Relaxed crystal structures

LiInSnSe4 (I-4), relaxed in r2SCAN+rVV10:
{"group": "I-4", "cell": {"a": 5.813, "c": 11.319}, "sites": [["Li", "2a", 0, 0, 0], ["In", "2c", 0, 0.5, 0.25], ["Sn", "2b", 0, 0, 0.5], ["Se", "8g", 0.2257, 0.2708, 0.6331]]}

ZnInGaTe4 (I-4), relaxed in r2SCAN+rVV10:
{"group": "I-4", "cell": {"a": 6.13, "c": 11.911}, "sites": [["In", "2a", 0, 0, 0], ["Ga", "2c", 0, 0.5, 0.25], ["Zn", "2b", 0, 0, 0.5], ["Te", "8g", 0.2268, 0.251, 0.638]]}
